Relaxed surfaces of Sn9Ti3O16 (C222)

Miller indices refer to the conventional cell with roughly a = 12.2 Å, b = 12.1 Å, c = 6.0 Å. A slab's termination, or an adsorbate's site, needn't be the most stable one. Unless it was free, the lattice is the bulk crystal's, which may come from another functional.

A (100) slab (32 O, 18 Sn and 6 Ti atoms), relaxed in r2SCAN:
56
Lattice="5.9982 0 0 0 12.1219 0 0 0 26.6793" pbc="T T F"
Sn 1.531 1.353 7.899
Sn 4.467 10.769 7.899
O 0 0 8.387
O 2.999 0 8.416
O 4.502 5.895 8.986
O 1.496 6.227 8.986
Sn 4.494 3.141 9.145
Sn 1.504 8.981 9.145
O 1.557 1.367 10.123
Ti 0 6.061 10.063
Ti 2.999 6.061 10.058
O 4.441 10.755 10.123
O 3.011 4.084 10.234
O 5.98 4.081 10.248
O 0.018 8.041 10.248
O 2.987 8.037 10.234
Sn 0 0 10.471
Ti 2.999 0 10.466
O 4.432 1.35 10.506
O 1.567 10.771 10.506
Sn 1.507 3.446 11.516
Sn 4.491 8.676 11.516
O 1.51 5.807 11.564
O 4.488 6.315 11.564
O 2.999 0 12.37
O 0 0 12.493
Sn 4.472 4.958 13.201
Sn 1.526 7.163 13.201
Sn 4.472 1.102 13.479
Sn 1.526 11.019 13.479
O 0 6.061 14.187
O 2.999 6.061 14.309
O 1.51 0.254 15.115
O 4.488 11.868 15.115
Sn 1.507 2.615 15.163
Sn 4.491 9.507 15.163
O 4.432 4.71 16.174
Sn 0 6.061 16.208
Ti 2.999 6.061 16.214
O 1.567 7.411 16.174
O 3.011 1.977 16.445
O 5.98 1.98 16.431
O 0.018 10.142 16.431
O 2.987 10.145 16.445
Ti 0 0 16.616
Ti 2.999 0 16.621
O 1.557 4.694 16.557
O 4.441 7.428 16.557
Sn 4.494 2.92 17.534
Sn 1.504 9.202 17.534
O 4.502 0.166 17.693
O 1.496 11.956 17.693
O 0 6.061 18.292
O 2.999 6.061 18.263
Sn 1.531 4.708 18.78
Sn 4.467 7.414 18.78

A (010) slab (32 O, 18 Sn and 6 Ti atoms), relaxed in r2SCAN:
56
Lattice="5.9982 0 0 0 12.1109 0 0 0 26.5663" pbc="T T F"
Sn 4.501 1.348 7.811
Sn 1.497 10.763 7.811
O 0 0 8.306
O 2.999 0 8.302
O 1.561 5.855 8.931
O 4.437 6.256 8.931
Sn 1.526 3.167 9.077
Sn 4.472 8.944 9.077
O 4.495 1.324 10.036
Ti 2.999 6.055 10.009
O 1.503 10.787 10.036
O 0.007 3.982 10.239
Sn 0 6.055 10.206
O 5.991 8.129 10.239
Ti 0 0 10.327
Ti 2.999 0 10.318
O 2.982 4.061 10.251
O 3.016 8.05 10.251
O 1.503 1.279 10.371
O 4.495 10.832 10.371
Sn 4.466 3.289 11.467
Sn 1.532 8.822 11.467
O 4.487 5.775 11.646
O 1.511 6.336 11.646
O 0 0 12.23
O 2.999 0 12.232
Sn 1.51 1.092 13.276
Sn 1.51 4.964 13.29
Sn 4.488 7.147 13.29
Sn 4.488 11.019 13.276
O 0 6.055 14.337
O 2.999 6.055 14.335
O 4.487 0.281 14.921
O 1.511 11.83 14.921
Sn 4.466 2.767 15.1
Sn 1.532 9.344 15.1
O 1.503 4.776 16.196
Ti 0 6.055 16.239
Ti 2.999 6.055 16.249
O 4.495 7.335 16.196
O 2.982 1.995 16.316
O 0.007 2.074 16.328
O 5.991 10.037 16.328
O 3.016 10.116 16.316
Sn 0 0 16.36
O 4.495 4.731 16.53
O 1.503 7.38 16.53
Ti 2.999 0 16.557
Sn 1.526 2.888 17.49
Sn 4.472 9.223 17.49
O 1.561 0.2 17.635
O 4.437 11.91 17.635
O 0 6.055 18.26
O 2.999 6.055 18.265
Sn 4.501 4.708 18.755
Sn 1.497 7.403 18.755

A (111) slab (48 O, 27 Sn and 9 Ti atoms), relaxed in r2SCAN with the first 28 atoms held:
84
Lattice="8.5676 0 0 -0.0078 10.4586 0 0 0 28.6234" pbc="T T F"
O 3.278 1.828 12.313
O 2.896 4.51 12.27
O 1.4 9.748 12.264
Sn 7.145 1.485 12.547
O 0.87 6.91 12.495
Sn 3.039 6.576 12.664
Ti 4.288 3.371 13.067
Ti 0 8.6 13.067
Sn 2.909 0.042 13.534
Sn 7.282 5.378 13.525
O 5.118 5.06 13.719
O 7.511 10.137 13.746
O 5.679 2.232 13.865
O 7.168 7.453 13.871
O 1.464 1.055 14.688
O 2.897 6.229 14.727
O 1.057 8.713 14.743
O 3.457 3.405 14.878
Sn 5.667 8.389 15.013
Sn 1.294 3.115 15.11
Ti 4.288 5.091 15.524
Sn 0 10.32 15.524
Sn 5.537 1.895 15.94
Sn 1.43 6.968 16.031
O 7.705 1.622 16.197
O 5.679 3.953 16.321
O 5.297 6.63 16.273
O 7.112 9.127 16.36
O 3.368 1.206 7.211
O 1.1 6.229 7.351
Sn 6.236 7.646 7.548
Sn 3.227 3.206 7.648
O 3.017 8.988 7.599
O 1.115 3.401 7.77
Sn 7.212 1.932 8.163
Ti 0.295 4.899 8.246
Ti 3.982 10.338 8.212
Sn 2.727 7.091 8.336
O 7.154 3.907 8.722
O 5.692 9.278 8.661
O 7.352 6.634 8.93
O 5.362 1.594 9.001
O 3.107 2.856 9.761
O 1.437 8.021 9.762
O 1.058 5.21 9.924
O 3.345 0.044 9.977
Sn 5.72 4.916 10.02
Sn 1.193 10.079 10.195
Ti 4.402 1.702 10.597
Sn 8.548 6.854 10.604
Sn 5.581 8.907 10.875
Sn 1.569 3.373 11.103
O 7.71 8.641 11.271
O 5.357 3.187 11.407
O 7.127 5.62 11.437
O 5.679 0.428 11.469
O 2.894 8.042 17.099
O 1.428 2.776 17.191
O 3.219 5.243 17.191
O 0.865 10.377 17.41
Sn 6.999 5.093 17.488
Sn 2.994 10.046 17.724
Ti 8.564 1.672 17.942
Ti 4.119 6.768 18.018
Sn 7.297 8.858 18.44
Sn 2.921 3.477 18.523
O 7.529 3.175 18.556
O 5.17 8.46 18.625
O 5.477 5.641 18.838
O 7.262 0.465 18.858
O 1.097 1.788 19.63
O 3.143 6.845 19.562
O 1.526 4.503 19.893
O 2.728 9.644 19.872
Sn 5.842 1.437 20.195
Sn 8.405 3.466 20.375
Ti 4.479 8.661 20.374
Sn 1.304 6.474 20.536
Sn 1.027 0.036 20.742
O 7.659 5.268 20.794
O 5.456 10.013 20.942
Sn 5.514 5.349 20.956
O 5.16 7.34 21.344
O 7.481 2.072 21.376

A (110) slab (32 O, 18 Sn and 6 Ti atoms), relaxed in r2SCAN with the first 34 atoms held:
56
Lattice="5.9982 0 0 0 8.5676 0 0 0 33.3101" pbc="T T F"
O 0 1.44 11.709
O 2.999 1.384 11.653
Sn 1.507 5.513 11.679
O 0 5.656 13.145
O 2.999 5.655 13.146
Sn 1.527 1.27 13.154
Sn 4.491 7.122 13.289
O 1.503 3.434 13.526
O 4.495 3.255 13.705
Ti 0 4.264 14.536
Ti 2.999 4.264 14.536
O 4.495 5.274 15.367
O 1.503 5.095 15.546
Sn 4.491 1.407 15.783
O 0 2.873 15.926
O 2.999 2.873 15.926
Sn 1.527 7.258 15.918
Sn 1.507 3.015 17.393
O 0 7.088 17.363
O 2.999 7.144 17.419
Sn 4.472 5.643 17.531
O 1.561 0.847 17.764
O 4.437 1.034 17.951
Sn 0 8.544 18.82
Ti 2.999 8.544 18.82
O 4.437 7.487 19.689
O 1.561 7.674 19.876
Sn 4.472 2.878 20.108
O 2.999 1.376 20.221
Sn 1.507 5.506 20.247
O 0 1.433 20.277
Sn 1.527 1.263 21.722
O 0 5.648 21.713
O 2.999 5.647 21.714
Sn 1.528 7.921 7.504
O 0.012 7.178 8.736
O 2.995 7.222 8.785
O 1.555 0.779 9.132
Sn 4.463 5.865 9.253
O 4.45 1.016 9.51
Ti 3.02 0.138 10.161
Sn 0.024 8.556 10.291
O 4.48 7.294 11.013
O 1.555 7.66 11.339
Sn 4.481 2.875 11.5
Sn 4.487 7.11 21.889
O 1.538 3.399 22.078
O 4.499 3.069 22.354
Ti 2.94 4.326 23.126
Ti 5.937 4.357 23.145
O 4.487 5.234 23.803
Sn 4.491 1.615 24.07
O 1.48 5.03 24.142
O 0 2.935 24.57
O 2.996 2.95 24.581
Sn 1.486 3.651 25.815

A (201) slab (48 O, 27 Sn and 9 Ti atoms), relaxed in r2SCAN with the first 28 atoms held:
84
Lattice="10.4586 0 0 -3.4337 9.8788 0 0 0 27.0174" pbc="T T F"
O -2.728 9.377 11.611
Sn 2.067 4.566 11.874
O -1.623 6.92 11.891
Sn -0.046 1.433 11.967
O 0.109 9.031 12.077
O 1.331 6.491 12.324
Sn 8.561 4.911 12.746
O 7.05 2.58 12.858
O 4.225 2.02 13.005
Ti 5.364 3.622 13.005
O 6.504 5.225 13.005
Ti -1.582 8.562 13.005
O 3.826 4.872 13.152
Sn 5.532 7.065 13.264
O 9.398 0.754 13.686
O 1.74 0.434 13.934
Sn 1.639 7.672 14.043
Sn 7.338 0.818 14.136
O 7.339 7.984 14.12
O -0.435 7.747 14.399
Sn 3.486 1.397 14.866
O 5.186 3.594 14.984
O 2.504 3.242 15.136
Ti 3.644 4.846 15.136
O 4.784 6.449 15.136
Sn -3.302 9.785 15.136
O 1.955 5.891 15.288
Sn 0.439 3.563 15.406
Sn 6.222 1.676 7.368
O 0.933 6.395 7.391
Sn 1.257 2.091 7.74
Sn 0.541 8.381 7.799
O 3.659 5.471 7.944
O 4.55 2.381 8.245
O -0.67 2.794 8.263
O 7.603 0.038 8.408
Ti 1.986 5.692 8.654
O 2.013 3.658 8.839
O 0.14 0.408 8.918
O 7.295 2.568 8.947
Ti 8.919 1.225 8.959
Sn -1.483 4.689 8.96
Sn 4.068 3.969 9.262
O -0.904 8.188 9.355
O 1.762 7.799 9.505
Sn 7.454 8.333 9.801
O 0.318 5.445 9.957
Sn 3.546 8.878 10.265
O 3.212 5.395 10.416
O 5.919 0.779 10.776
O 8.605 1.189 10.771
Ti 7.007 2.498 10.829
O 5.342 3.473 10.935
O 8.249 4.002 10.86
Sn 0.171 7.271 10.863
Sn 3.857 1.068 11.159
O 7.705 1.933 15.878
Sn -1.437 7.028 16.051
O 5.43 9.311 16.183
O 0.117 1.608 16.303
Sn 6.927 3.784 16.315
O -2.039 8.994 16.537
Sn 5.211 7.368 16.986
O 3.611 4.913 17.142
O 0.424 7.343 17.184
O 0.804 4.409 17.318
Ti 1.95 6.025 17.315
O 3.186 7.589 17.324
Sn 2.243 9.488 17.436
Ti 8.933 1.109 17.452
O 5.759 3.056 18.04
Sn 1.636 0.374 18.208
O 8.711 2.863 18.31
O 7.344 0.535 18.402
O 10.089 0.353 18.606
Sn 3.824 3.45 18.574
Ti 0.26 7.501 19.026
O 1.566 6.145 19.123
Sn -0.07 4.022 19.208
O 1.226 8.965 19.221
O -1.115 5.852 19.331
O -1.52 8.394 19.251
Sn 7.071 2.263 19.54
Sn 7.612 6.886 19.636

A (112) slab (64 O, 36 Sn and 12 Ti atoms), relaxed in r2SCAN with the first 43 atoms held:
112
Lattice="8.5676 0 0 -0.0156 18.1546 0 0 0 26.2326" pbc="T T F"
O 7.697 5.476 11.034
O 7.503 14.336 10.979
Ti 4.28 8.998 11.324
Ti 4.272 18.075 11.324
O 1.049 12.696 11.553
O 0.87 3.483 11.732
Sn 5.659 12.311 11.725
Sn 3.039 3.115 11.803
O 5.671 7.686 11.784
O 5.664 16.763 11.784
Sn 7.282 1.729 12.309
O 1.4 6.277 12.277
Sn 1.422 10.667 12.321
O 1.448 15.407 12.258
O 5.118 1.37 12.409
O 5.289 10.277 12.462
Ti 0 4.954 12.74
Sn -0.008 14.032 12.74
O 3.27 8.707 13.011
Sn 7.138 8.314 13.144
O 3.442 17.618 13.077
O 7.168 3.632 13.203
O 7.104 12.656 13.221
Sn 1.278 17.275 13.222
O 2.897 2.223 13.696
Sn 2.901 6.657 13.704
O 2.888 11.301 13.696
Sn 5.521 15.877 13.691
O 7.511 6.25 13.81
O 7.69 15.544 13.865
Ti 4.288 0.911 14.155
Ti 4.28 9.989 14.155
O 1.057 4.609 14.384
Sn 5.667 4.225 14.555
O 5.672 8.676 14.615
Sn 3.031 13.183 14.634
O 0.862 13.551 14.562
O 5.663 17.754 14.614
O 1.456 7.321 15.089
Sn 7.274 11.797 15.139
O 1.392 16.345 15.108
Sn 1.43 2.581 15.151
O 5.11 11.439 15.24
Sn 5.59 14.036 7.617
Sn 1.385 15.605 7.617
O 3.248 6.635 7.67
O 3.425 15.384 7.713
O 3.237 9.509 7.922
O 7.447 13.496 8.293
O 2.266 17.669 8.288
O 7.208 4.247 8.416
Sn 3.136 4.777 8.388
Ti 4.038 8.008 8.53
Sn 6.01 2.648 8.593
O 5.782 7.365 8.827
Ti 3.918 16.81 8.821
O 1.181 2.521 8.926
O 0.99 11.629 8.947
O 5.655 15.694 8.886
Sn 3.055 11.256 8.974
Sn 7.082 9.834 9.26
O 1.248 14.483 9.387
O 1.47 5.332 9.459
O 4.954 0.056 9.589
Ti 8.505 12.911 9.624
Sn 1.247 0.661 9.656
Sn 0.018 3.91 9.822
O 5.106 9.682 9.807
O 3.305 7.631 10.274
Sn 7.06 16.236 10.293
O 7.083 2.499 10.378
Sn 5.728 6.022 10.383
Sn 1.158 7.206 10.403
O 7.145 11.598 10.395
O 3.267 16.498 10.478
O 2.782 1.152 10.946
O 2.863 10.345 10.876
Sn 2.669 14.402 10.897
O 5.371 2.214 15.236
Sn 0.005 5.928 15.53
Ti 8.539 15.103 15.641
O 3.335 0.689 15.807
O 3.477 9.516 15.928
O 7.04 13.726 15.975
Sn 7.083 0.221 16.1
O 7.126 4.593 16.103
Sn 1.24 9.207 16.154
O 7.56 7.499 16.51
Sn 5.391 7.765 16.482
Sn 3.003 16.775 16.507
O 2.802 3.232 16.63
O 2.8 12.122 16.713
O 7.597 16.372 16.687
Ti 4.481 1.976 16.857
Ti 4.347 11.024 16.851
O 0.896 14.583 17.282
O 0.837 5.657 17.401
O 5.526 0.725 17.508
O 5.615 9.584 17.461
O 5.058 3.577 17.798
Sn 3.324 4.826 17.788
O 1.721 17.449 17.882
Sn 6.606 13.737 17.998
Ti 8.435 7.035 18.121
O 5.364 11.989 18.115
O 8.07 12.112 18.099
Sn 7.143 4.094 18.206
O 0.898 8.548 18.178
Sn 1.511 12.85 18.313
Sn 0.246 16.323 18.55
Sn 6.827 10.566 18.922
O 7.114 6.122 18.95

A (311) slab (64 O, 36 Sn and 12 Ti atoms), relaxed in r2SCAN with the first 56 atoms held:
112
Lattice="10.4586 0 0 -3.5847 13.041 0 0 0 29.7295" pbc="T T F"
O -0.162 3.489 11.846
O 0.521 0.475 11.906
O -0.239 13.036 12.227
O 7.46 3.314 12.399
Sn -0.132 5.481 12.429
Ti -1.924 12.002 12.429
O 2.735 7.649 12.46
Sn 6.709 1.369 12.695
O 6.996 10.773 12.698
O 0.051 7.516 12.801
Sn 4.809 7.835 12.771
O -0.785 10.488 12.953
Sn 1.272 10.869 13.095
Sn 3.222 4.161 13.171
Sn -1.757 8.664 13.309
Sn 0.175 1.937 13.369
O 2.24 2.329 13.519
Sn 7.075 4.947 13.672
O 1.476 5.376 13.738
O 4.923 2.046 13.777
Sn 5.237 11.479 13.806
Ti 3.381 0.813 14.043
Ti 1.588 7.334 14.043
O 4.501 9.514 14.01
O -1.325 5.154 14.076
O -1.893 12.816 14.241
O 1.547 9.25 14.56
O 0.936 12.339 14.567
O 3.961 4.18 15.134
O 3.279 7.194 15.074
O 6.786 3.699 15.455
O 0.441 7.019 15.627
Ti 5.101 2.665 15.657
Sn 3.308 9.186 15.657
O 6.175 11.353 15.688
O 3.562 1.437 15.927
Sn -0.31 5.074 15.923
O 3.491 11.22 16.029
Sn -2.209 11.54 15.999
O 6.24 1.151 16.181
Sn 8.297 1.532 16.323
Sn 6.662 7.866 16.4
Sn 1.684 12.368 16.537
Sn 3.615 5.641 16.597
O 5.68 6.033 16.747
Sn 0.056 8.651 16.9
Sn 1.803 2.143 17.034
O 8.363 5.751 17.006
O 4.916 9.08 16.966
O 1.067 0.177 17.238
Ti 6.821 4.518 17.271
O 2.116 8.858 17.304
Ti 5.028 11.038 17.271
O 5.132 3.48 17.47
O 7.961 3.002 17.795
O 4.987 12.954 17.788
O 7.639 1.915 7.601
Sn 8.251 3.855 7.634
O 4.027 9.565 8.658
O -0.777 3.769 9.233
O 6.837 9.189 9.152
Sn 6.895 1.486 9.348
O 2.491 12.706 9.285
O 6.251 6.652 9.431
Ti 5.112 8.395 9.406
O 7.07 3.714 9.512
Sn 8.226 7.421 9.637
O 3.743 6.986 9.833
Sn 10.235 0.378 9.939
Sn 4.887 5.227 9.9
Sn 1.129 3.701 10.008
Sn 4.046 0.361 10.194
Sn 3.588 10.978 10.169
O 5.633 11.625 10.224
Sn 1.859 7.659 10.53
O 8.461 1.559 10.613
O -2.128 11.438 10.614
Ti 6.967 10.221 10.75
Ti 8.439 3.7 10.788
O 1.117 5.65 10.803
O 5.512 1.696 10.881
O 5.137 9.13 11.109
O 8.598 5.496 11.28
O 7.993 8.61 11.353
O 7.35 7.913 18.332
O 6.645 10.892 18.301
O -0.244 7.367 18.576
O 3.793 10.831 18.824
Sn 6.839 12.848 18.888
O 2.794 2.14 19.032
Ti 8.376 6.331 18.959
O 7.007 5.065 19.087
Sn 2.998 8.887 19.233
O -0.03 1.881 19.273
Sn 4.198 3.606 19.367
O -0.788 4.91 19.454
Sn 3.701 12.695 19.706
Sn 8.578 3.182 19.807
Sn 1.23 5.415 19.773
Sn -0.14 11.386 19.797
O 1.103 9.551 19.888
Sn 7.057 9.162 19.985
O -1.405 9.853 20.18
O -2.101 12.645 20.202
Ti -0.223 8.152 20.26
Ti 1.371 2.042 20.524
O -1.957 7.338 20.524
O 5.612 12.606 20.523
O 1.384 3.725 20.971
O 0.808 6.963 21.081
Sn -3.257 12.407 22.034
O 0.899 1.311 22.092
